Relaxed surfaces of CuAgAu2 (P4/mmm)

Miller indices refer to the conventional cell with roughly a = 2.9 Å, c = 7.6 Å. A slab's termination, or an adsorbate's site, needn't be the most stable one. Unless it was free, the lattice is the bulk crystal's, which may come from another functional.

A (102) slab (4 Ag, 8 Au and 4 Cu atoms), relaxed in r2SCAN:
16
Lattice="2.8921 0 0 0 9.5721 0 0 0 21.5331" pbc="T T F"
Au 1.446 0.543 7.216
Ag 0 3.078 7.283
Au 1.446 5.637 7.386
Cu 0 7.852 7.392
Ag 0 1.316 9.596
Cu 0 6.097 9.592
Au 1.446 8.349 9.562
Au 1.446 3.858 9.725
Au 1.446 6.549 11.808
Cu 0 4.309 11.941
Ag 0 9.09 11.937
Au 1.446 2.057 11.971
Cu 0 2.555 14.141
Au 1.446 4.769 14.147
Au 1.446 0.292 14.317
Ag 0 7.328 14.25

A (102) slab with O added as an adsorbate (8 Ag, 16 Au, 8 Cu and 1 O atoms), relaxed in r2SCAN with the first 16 atoms held:
33
Lattice="5.7841 0 0 0 9.5721 0 0 0 21.5331" pbc="T T F"
Au 1.446 0.543 5.966
Au 4.338 0.543 5.966
Ag 0 3.078 6.033
Ag 2.892 3.078 6.033
Au 1.446 5.637 6.136
Au 4.338 5.637 6.136
Cu 0 7.852 6.142
Cu 2.892 7.852 6.142
Ag 0 1.316 8.346
Ag 2.892 1.316 8.346
Cu 0 6.097 8.342
Cu 2.892 6.097 8.342
Au 1.446 8.349 8.312
Au 4.338 8.349 8.312
Au 1.446 3.858 8.475
Au 4.338 3.858 8.475
Au 4.338 6.577 10.525
Cu 0.021 4.329 10.647
Cu 2.871 4.329 10.647
Au 1.446 6.569 10.566
Au 1.446 2.07 10.732
Ag 2.895 9.128 10.664
Ag 5.781 9.128 10.664
Au 4.338 2.119 10.807
Au 4.338 4.823 12.783
Au 1.446 4.933 12.855
Au 1.446 0.205 13.05
Cu 2.969 2.52 13.005
Cu 5.708 2.52 13.005
Ag 2.91 7.359 13.003
Ag 5.766 7.359 13.003
Au 4.338 0.241 13.066
O 1.446 3.047 13.948

A (102) slab with OH added as an adsorbate (8 Ag, 16 Au, 8 Cu, 1 H and 1 O atoms), relaxed in r2SCAN with the first 16 atoms held:
34
Lattice="5.7841 0 0 0 9.5721 0 0 0 21.5331" pbc="T T F"
Au 1.446 0.543 5.966
Au 4.338 0.543 5.966
Ag 0 3.078 6.033
Ag 2.892 3.078 6.033
Au 1.446 5.637 6.136
Au 4.338 5.637 6.136
Cu 0 7.852 6.142
Cu 2.892 7.852 6.142
Ag 0 1.316 8.346
Ag 2.892 1.316 8.346
Cu 0 6.097 8.342
Cu 2.892 6.097 8.342
Au 1.446 8.349 8.312
Au 4.338 8.349 8.312
Au 1.446 3.858 8.475
Au 4.338 3.858 8.475
Au 1.446 6.535 10.518
Au 4.338 6.543 10.526
Cu 0.009 4.295 10.658
Cu 2.883 4.295 10.658
Ag 2.893 9.099 10.663
Ag 5.783 9.099 10.663
Au 1.446 2.059 10.795
Au 4.338 2.083 10.808
Au 4.338 4.765 12.836
Au 1.446 4.852 12.816
Au 1.446 0.093 13.041
Cu 3.021 2.471 13.028
Cu 5.655 2.471 13.028
Ag 2.908 7.266 13.008
Ag 5.768 7.266 13.008
Au 4.338 0.15 13.079
O 1.446 2.63 14.199
H 1.446 2.779 15.15

A (102) slab with OH added as an adsorbate (8 Ag, 16 Au, 8 Cu, 1 H and 1 O atoms), relaxed in r2SCAN with the first 16 atoms held:
34
Lattice="5.7841 0 0 0 9.5721 0 0 0 21.5331" pbc="T T F"
Au 1.446 0.543 5.966
Au 4.338 0.543 5.966
Ag 0 3.078 6.033
Ag 2.892 3.078 6.033
Au 1.446 5.637 6.136
Au 4.338 5.637 6.136
Cu 0 7.852 6.142
Cu 2.892 7.852 6.142
Ag 0 1.316 8.346
Ag 2.892 1.316 8.346
Cu 0 6.097 8.342
Cu 2.892 6.097 8.342
Au 1.446 8.349 8.312
Au 4.338 8.349 8.312
Au 1.446 3.858 8.475
Au 4.338 3.858 8.475
Au 4.338 6.559 10.548
Au 1.446 6.588 10.568
Au 1.446 2.07 10.675
Au 4.338 2.062 10.744
Cu 0.008 4.334 10.658
Cu 2.885 4.334 10.658
Ag 2.909 9.098 10.699
Ag 5.768 9.098 10.699
Cu 0.068 2.62 12.878
Cu 2.825 2.62 12.878
Au 4.339 4.747 12.858
Au 1.446 4.781 12.886
Au 1.446 0.339 12.992
Ag 0.069 7.264 12.988
Ag 2.824 7.262 12.988
Au 4.339 0.547 13.124
O 4.337 8.231 14.37
H 4.34 8.278 15.331

A (102) slab with OH added as an adsorbate (8 Ag, 16 Au, 8 Cu, 1 H and 1 O atoms), relaxed in r2SCAN with the first 16 atoms held:
34
Lattice="5.7841 0 0 0 9.5721 0 0 0 21.5331" pbc="T T F"
Au 1.446 0.543 5.966
Au 4.338 0.543 5.966
Ag 0 3.078 6.033
Ag 2.892 3.078 6.033
Au 1.446 5.637 6.136
Au 4.338 5.637 6.136
Cu 0 7.852 6.142
Cu 2.892 7.852 6.142
Ag 0 1.316 8.346
Ag 2.892 1.316 8.346
Cu 0 6.097 8.342
Cu 2.892 6.097 8.342
Au 1.446 8.349 8.312
Au 4.338 8.349 8.312
Au 1.446 3.858 8.475
Au 4.338 3.858 8.475
Au 1.445 6.507 10.528
Au 4.339 6.507 10.528
Cu 0 4.281 10.67
Cu 2.892 4.261 10.667
Ag 0 9.063 10.676
Ag 2.892 9.076 10.665
Au 1.427 2.042 10.776
Au 4.357 2.042 10.776
Cu 2.892 2.448 12.924
Au 1.461 4.694 12.855
Au 4.323 4.694 12.855
Cu 0 2.436 13.018
Ag 0 7.215 12.981
Ag 2.892 7.213 12.989
Au 1.464 0.127 13.051
Au 4.321 0.127 13.051
O 0 2.228 14.838
H 0 3.069 15.308
